Relaxed structures from a DFT study of an O vacancy near the interface of amorphous HfO2 on amorphous InGaZnO4

They can include metastable forms and reference structures, such as a clean host or a free molecule. Learned potentials proposed many of the starting structures, and made any amorphous part.

A periodic cell (Ga40Hf80In40O319Zn40, charge +1, net moment 1 μB), relaxed in HSE06:
519
Lattice="11 11 0 -11 11 0 0 0 26.3517" pbc="T T T"
O -4.942 8.417 0.108
O 6.048 8.435 0.106
O -3.101 12.089 0.069
O 7.911 12.078 0.06
In -9.281 9.327 0.241
In 1.699 9.339 0.253
O 4.355 5.744 0.432
O 4.367 16.723 0.413
O -5.796 11.085 0.49
O 5.178 11.113 0.491
O -7.565 8.288 0.649
Ga 0.855 4.331 0.717
O 3.417 8.301 0.666
Ga 0.845 15.326 0.718
In -1.408 2.107 0.917
O -0.613 5.611 0.884
In -1.424 13.11 0.925
O -0.612 16.608 0.869
Zn -5.775 13.025 0.999
Zn 5.209 13.046 1.01
O 0.173 7.978 1.135
O 0.201 18.966 1.126
O -3.336 9.805 1.522
O 7.677 9.789 1.51
Zn -4.043 7.443 1.552
Zn 6.968 7.495 1.574
O -3.82 5.395 1.669
O -3.816 16.427 1.661
In -6.142 9.557 1.817
In 4.83 9.576 1.807
In -1.316 9.494 1.88
O -10.251 10.284 1.867
O 0.718 10.303 1.879
In -9.112 12.027 1.914
In 1.878 12.044 1.922
In -1.291 20.52 1.874
O 0.753 2.826 1.983
O 1.834 5.366 1.983
Zn 7.26 11.598 2.043
O 0.726 13.826 1.99
O 1.84 16.357 1.974
Zn -3.747 11.591 2.11
In 3.621 17.615 2.143
Ga -2.007 5.493 2.217
In 3.617 6.623 2.186
O -7.359 13.142 2.212
O 3.63 13.171 2.224
Ga -2.001 16.516 2.204
O -2.256 7.428 2.329
O -2.231 18.443 2.315
O -4.432 13.41 2.407
O 6.589 13.411 2.385
Ga 0.634 6.761 2.466
Ga 0.653 17.761 2.469
O -1.762 3.658 2.635
O -1.771 14.685 2.624
O -1.796 11.933 2.735
O 9.249 11.877 2.679
O -5.657 7.726 2.756
O 5.343 7.753 2.763
O -7.782 10.43 2.814
O 3.193 10.458 2.826
Zn 2.954 3.783 2.885
Zn 2.953 14.811 2.906
Zn -4.825 15.231 2.852
Zn 6.186 15.207 2.915
O 1.963 7.832 3.113
O 2.002 18.806 3.118
O 5.85 10.837 3.391
O 4.503 4.903 3.459
O -5.139 10.812 3.47
O 4.511 15.939 3.488
O -0.546 5.92 3.638
Ga -9.335 9.6 3.579
Ga 1.632 9.625 3.571
O -0.536 16.925 3.629
Zn -6.758 11.918 3.705
Zn 4.244 11.94 3.712
In 0.102 3.84 3.791
Zn 8.151 13.43 3.829
Zn -2.852 13.477 3.826
In 0.083 14.838 3.801
O -0.772 9.281 3.944
O -0.709 20.271 3.932
O -9.771 11.581 4.103
O 1.182 11.598 4.122
O -3.348 5.924 4.529
In -1.931 7.572 4.529
O -3.347 16.962 4.532
In -1.901 18.58 4.517
O 1.999 3.995 4.576
In -0.849 11.348 4.62
In 10.195 11.348 4.593
O 1.978 15.024 4.581
In -5.221 7.073 4.686
In 5.785 7.163 4.717
Ga 6.836 10.36 4.838
O 3.674 6.855 4.934
Ga -4.21 10.309 4.948
O -3.789 8.566 5.048
O 7.266 8.626 4.977
O 6.783 14.225 5.042
O 3.702 17.866 5.045
O -4.188 14.231 5.079
O -0.769 2.613 5.192
O 8.18 11.632 5.241
O -0.829 13.636 5.208
O -2.85 11.564 5.333
O -8.917 9.423 5.439
O 2.037 9.433 5.429
O -7.233 12.639 5.422
O 3.731 12.691 5.407
In 3.622 4.859 5.528
In 3.602 15.848 5.563
Ga -3.743 4.759 5.907
Ga -3.75 15.802 5.902
Zn -5.546 13.142 6.04
Ga 2.993 8.028 6.124
In -8.989 11.596 6.09
In 1.999 11.613 6.089
Zn 5.428 13.135 6.074
Ga -7.988 8.045 6.219
O -5.368 5.553 6.318
O 5.971 11.071 6.321
O -5.37 16.618 6.295
O -1.13 7.489 6.481
O -0.091 10.711 6.528
O -5.018 11.013 6.492
O -1.116 18.476 6.468
O -0.044 21.71 6.495
O 4.73 8.476 6.729
Zn 0.357 19.765 6.749
Zn 0.364 8.769 6.75
Ga -0.356 3.02 6.94
O -6.294 8.482 6.936
Ga -0.414 14.029 6.961
Ga -3.276 11.942 7.139
Ga 7.73 11.949 7.08
O 0.068 4.74 7.409
O -2.658 4.831 7.394
O 1.793 7.422 7.359
O 0.024 15.74 7.445
O -2.705 15.869 7.426
O 1.771 18.419 7.402
O 3.292 4.54 7.54
Ga 4.862 10.147 7.468
O 1 1.89 7.618
Ga -1.252 6.052 7.574
Ga -6.19 10.161 7.623
O 0.962 12.899 7.607
O 3.249 15.494 7.57
Ga -1.282 17.077 7.6
Zn -5.451 6.905 7.729
Zn 5.558 6.973 7.715
O -7.937 10.712 7.737
O 3.121 10.718 7.695
O -4.539 13.25 7.72
O 6.475 13.222 7.716
O -1.801 2.135 7.757
O -1.841 13.132 7.81
Zn 1.724 5.605 8.062
O 8.439 10.574 8.079
Zn 1.694 16.59 8.084
O -2.628 10.61 8.255
In 10.373 11.359 8.422
In -0.61 11.361 8.461
O -3.77 7.143 8.658
O 7.179 7.281 8.702
O 0.598 9.511 8.848
In -3.171 3.408 8.943
O 0.555 20.527 8.863
O 5.728 10.401 9.038
In -3.244 14.451 8.977
Zn 1.999 2.188 9.209
Ga 4.161 4.587 9.238
Zn 2.014 13.249 9.154
Ga 4.186 15.482 9.24
O 4.505 6.47 9.256
O -0.737 6.636 9.315
In -3.247 8.982 9.256
In 7.527 9.196 9.277
Ga -8.689 9.977 9.282
Ga 2.373 10.007 9.25
O -5.53 10.604 9.313
Zn -5.591 12.566 9.307
O 4.531 17.348 9.291
O -0.79 17.654 9.342
Zn 5.526 12.373 9.458
O -7.114 13.726 9.518
O 3.927 13.656 9.532
O -7.446 8.785 9.934
O 3.621 8.921 10.02
O 6.125 15.401 10.023
O -4.936 15.479 9.995
O 2.398 5.393 10.076
Ga -0.032 8.264 10.062
O 2.338 16.371 10.092
Ga -0.145 19.312 10.079
O 2.126 11.469 10.274
O 7.223 12.896 10.29
O -0.823 0.892 10.39
O -8.701 11.427 10.362
O -0.937 11.901 10.411
O -4.014 12.917 10.377
Ga 3.166 7.143 10.542
Ga 3.099 18.052 10.536
O -1.944 3.932 10.598
In -4.661 6.485 10.556
In 6.315 6.597 10.555
O -1.647 8.942 10.626
O -2.002 14.923 10.597
O -1.76 20.022 10.609
Ga -1.365 5.663 10.775
Ga -1.405 16.658 10.785
O -4.503 8.649 10.914
Ga -6.065 9.631 10.862
O 1.363 13.742 10.948
O 1.402 2.717 10.985
O 1.423 7.865 11.099
O 6.465 8.776 11.095
Ga 4.903 9.85 11.116
O 1.353 18.884 11.074
O 5.017 11.681 11.298
In -2.705 11.672 11.353
In 8.426 11.667 11.382
Ga 1.69 4.408 11.608
O -2.805 6.419 11.607
Zn -10.269 11.646 11.592
Zn 0.636 11.626 11.562
In -7.486 12.907 11.628
In 3.37 12.856 11.566
Ga 1.678 15.394 11.647
O -2.846 17.411 11.619
Zn 6.751 14.299 11.713
Zn -4.385 14.312 11.763
O 0.016 5.225 11.903
O -6.498 6.802 11.883
O 4.541 6.76 11.869
O -0.037 16.183 11.911
O 3.493 14.955 12.113
O 3.445 3.998 12.181
In -1.143 3.259 12.506
In -1.19 14.236 12.489
In -2.442 19.444 12.541
O 0.274 20.962 12.547
In -2.317 8.44 12.584
O -6.428 9.862 12.629
O 0.293 9.943 12.561
O 4.233 9.441 12.803
Ga 4.423 5.289 12.93
O -3.09 13.163 12.888
O 7.935 13.174 12.894
Ga 4.447 16.267 12.884
Ga 1.014 19.331 12.948
Ga 1.087 8.332 12.982
O -3.006 10.474 12.957
O 8.103 10.511 13.017
O 6.167 15.554 13.125
O -0.24 1.569 13.199
O -0.217 12.586 13.191
O -4.861 15.551 13.169
O -8.375 12.022 13.29
O 2.64 12.043 13.324
O -0.573 7.491 13.382
Zn -5.383 8.478 13.444
O 1.991 17.708 13.436
O -0.633 18.488 13.36
O 2.032 6.709 13.483
Zn 5.524 8.299 13.521
O 1.131 3.908 13.607
O 1.189 14.938 13.594
Zn -3.265 5.81 13.704
Zn -3.261 16.797 13.723
O 7.216 7.635 13.836
O -3.758 7.663 13.785
Zn 10.262 10.726 13.942
O -1.616 4.64 13.991
Zn -0.636 10.742 13.98
O -1.619 15.609 13.998
Hf 0.252 5.725 14.146
Zn -7.698 10.344 14.091
Hf 0.215 16.733 14.129
Zn 3.279 10.354 14.167
Hf 1.425 2.119 14.472
Hf 1.442 13.15 14.473
Hf -3.574 11.966 14.621
Hf 7.427 11.98 14.632
O 4.255 16.54 14.713
O 1.914 19.905 14.651
O 4.264 5.555 14.758
O 1.856 8.879 14.754
O -5.344 13.267 15.079
O 5.662 13.275 15.071
O -6.292 8.296 15.19
Hf 2.998 18.164 15.23
Hf 2.996 7.168 15.303
O 4.716 8.247 15.348
O -2.011 10.895 15.337
O 8.965 10.898 15.393
Hf -5.337 15.246 15.415
Hf 5.661 15.251 15.395
O -10.331 11.322 15.499
O 0.681 11.333 15.515
O -3.664 5.215 15.659
O -4.895 10.837 15.712
O 6.094 10.848 15.729
O -2.564 13.356 15.711
O 8.445 13.373 15.709
O -3.655 16.19 15.668
O 1.654 5.676 15.841
O -8.122 13.624 15.839
O 1.64 16.708 15.804
O 0.108 2.795 15.943
O -0.792 6.021 15.914
O 2.883 13.645 15.851
O 0.097 13.8 15.933
O -0.806 17.015 15.912
O -7.633 10.749 16.02
O 3.348 10.772 16.07
Hf -1.819 4.286 16.191
Hf -1.816 15.273 16.202
Hf -6.476 12.275 16.527
Hf 4.535 12.284 16.534
Hf -0.994 1.165 16.572
Hf -0.999 12.167 16.562
Hf -5.175 9.038 16.74
Hf -9.666 9.758 16.697
Hf 1.313 9.752 16.733
Hf 5.856 9.057 16.8
O 7.524 8.05 16.936
O -3.491 8.073 16.923
O -0.195 8.271 17.135
O 2.418 18.899 17.088
O -0.176 19.275 17.107
O 2.398 7.877 17.156
O -5.607 15.293 17.349
O 5.39 15.279 17.326
Hf 0.601 17.422 17.431
Hf 1.762 3.365 17.478
Hf 0.59 6.419 17.45
Hf 1.771 14.357 17.493
O -0.108 15.348 17.65
O -0.124 4.347 17.653
O -5.929 7.404 17.828
O -0.508 10.617 17.799
O 10.499 10.613 17.805
O -2.7 4.63 17.949
O 5.102 7.425 17.923
O -5.15 12.475 18.04
O 5.861 12.479 18.048
O -2.689 15.629 17.962
Hf -4.252 6.115 18.14
Hf -1.959 8.767 18.136
Hf -1.944 19.76 18.126
Hf -4.251 17.118 18.172
O -1.668 1.974 18.295
O -8.727 10.291 18.327
O -1.653 12.987 18.287
O -7.526 13.293 18.253
O 3.482 13.29 18.264
O 2.26 10.273 18.365
O -5.881 9.914 18.491
O 5.108 9.934 18.533
O 7.964 10.398 18.547
O 2.108 16.165 18.537
O 2.095 5.156 18.555
O -3.024 10.423 18.551
O 1.036 2.004 18.666
O 1.045 12.993 18.673
Hf -7.451 8.514 18.995
Hf 3.549 8.514 19.031
O -2.879 7.197 19.193
Hf -5.781 14.217 19.159
Hf 5.229 14.222 19.156
O -2.866 18.198 19.206
Hf -1.17 3.76 19.3
O -0.413 6.152 19.319
Hf -1.163 14.775 19.301
O -0.409 17.148 19.312
Hf -1.316 11.415 19.639
Hf 9.686 11.402 19.639
O -5.167 5.309 19.679
O 1.671 7.783 19.702
Hf -4.678 11.258 19.738
Hf -8.44 11.858 19.682
Hf 2.569 11.852 19.692
O -5.157 16.298 19.711
O 1.671 18.784 19.658
Hf 6.319 11.26 19.751
O -1.014 9.001 19.959
O -1.006 19.999 19.953
O -4.159 13.508 20.173
O 6.845 13.52 20.182
Hf 1.373 5.778 20.374
O -6.441 12.279 20.364
O 4.566 12.283 20.376
Hf 1.379 16.78 20.359
O -2.367 4.769 20.52
O -2.359 15.772 20.534
O -6.729 7.603 20.627
O -7.996 9.928 20.593
O 3.005 9.934 20.623
O -10.459 11.175 20.605
O 0.532 11.18 20.617
O -1.277 2.184 20.739
O 0.409 4.047 20.727
O 4.264 7.603 20.668
O -1.279 13.196 20.738
O 0.426 15.047 20.72
O -6.822 14.833 20.799
O 4.18 14.836 20.789
Hf -1.748 6.672 20.905
O -2.886 11.174 20.915
O 8.115 11.167 20.911
Hf -1.742 17.677 20.911
Hf 0.796 9.134 21.04
Hf 0.807 20.131 21.021
O -5.006 9.926 21.426
O 5.994 9.93 21.447
O -8.723 13.009 21.385
O 2.28 13.007 21.392
Hf 4.668 5.727 21.6
Hf 4.668 16.731 21.58
Hf -3.47 3.568 21.75
O 0.151 7.034 21.744
Hf -3.478 14.561 21.74
O 0.167 18.039 21.73
Hf 0.386 2.243 21.872
O -3.072 7.831 21.863
Hf 0.387 13.24 21.87
O -3.075 18.829 21.865
O 2.541 5.934 21.982
O 2.548 16.945 21.968
Hf -6.809 9.234 22.237
O -4.496 5.229 22.272
Hf 4.19 9.237 22.26
Hf -6.872 13.339 22.324
Hf 4.132 13.341 22.323
O -4.493 16.223 22.291
Hf -3.094 9.781 22.384
Hf 7.908 9.778 22.384
O 2.078 8.693 22.603
O -0.928 9.561 22.574
O 2.087 19.694 22.585
O -0.919 20.561 22.565
O -2.064 5.615 22.844
O -6.955 11.231 22.839
O 4.048 11.241 22.852
O -4.835 13.439 22.89
O 6.171 13.443 22.896
O -2.054 16.633 22.852
O -5.918 7.397 23.07
O 5.086 7.402 23.094
O -2.258 2.876 23.219
O 4.143 4.29 23.216
O -2.268 13.884 23.217
O 4.142 15.291 23.204
Hf 1.533 6.967 23.441
Hf 1.537 17.972 23.434
O 0.607 0.822 23.451
O 0.412 3.394 23.528
O 0.597 11.821 23.457
O 0.408 14.393 23.525
Hf -3.752 6.736 23.556
Hf -3.753 17.737 23.563
O -2.492 11.122 24.018
O 8.518 11.119 24.012
O -3.763 8.783 24.104
O 7.255 8.778 24.107
Hf -1.311 4.416 24.325
O -7.748 13.111 24.298
O 3.253 13.124 24.306
Hf -1.307 15.418 24.321
Hf -0.605 10.415 24.375
Hf 10.409 10.414 24.364
O -7.024 9.275 24.488
O 3.968 9.284 24.503
O 0.093 6.023 24.582
O -4.881 11.334 24.595
O 6.126 11.324 24.597
Hf -3.66 12.995 24.561
Hf 7.347 12.984 24.556
O 0.097 17.026 24.573
O 2.952 6.356 24.694
O 2.955 17.352 24.686
O -5.107 5.869 24.878
O 0.616 8.638 24.9
Hf -6.873 11.242 24.867
Hf 4.129 11.252 24.88
O -5.117 16.871 24.89
O 0.63 19.635 24.887
Hf 1.201 2.066 24.998
Hf 1.192 13.061 25.003
Hf 3.982 4.373 25.179
O -2.501 6.384 25.236
Hf 3.967 15.358 25.164
O -2.503 17.388 25.245
Hf -6.418 7.434 25.294
Hf 4.573 7.441 25.313
O -2.802 3.638 25.524
O -2.799 14.645 25.524
Hf -0.841 7.276 25.848
Hf -3.721 10.04 25.789
Hf 7.295 10.029 25.78
O -5.466 14.105 25.765
O 5.526 14.103 25.762
Hf -0.832 18.276 25.847
O -0.183 0.792 25.923
O -0.288 3.33 25.933
O -1.703 9.246 25.887
O -0.195 11.787 25.932
O -0.294 14.321 25.931
O -1.682 20.249 25.881
O 2.238 3.7 26.001
O 2.226 14.697 26.001
O -8.608 11.374 26.126
O 2.379 11.385 26.134
Zn -4.205 4.785 26.228
Zn -4.176 15.814 26.222
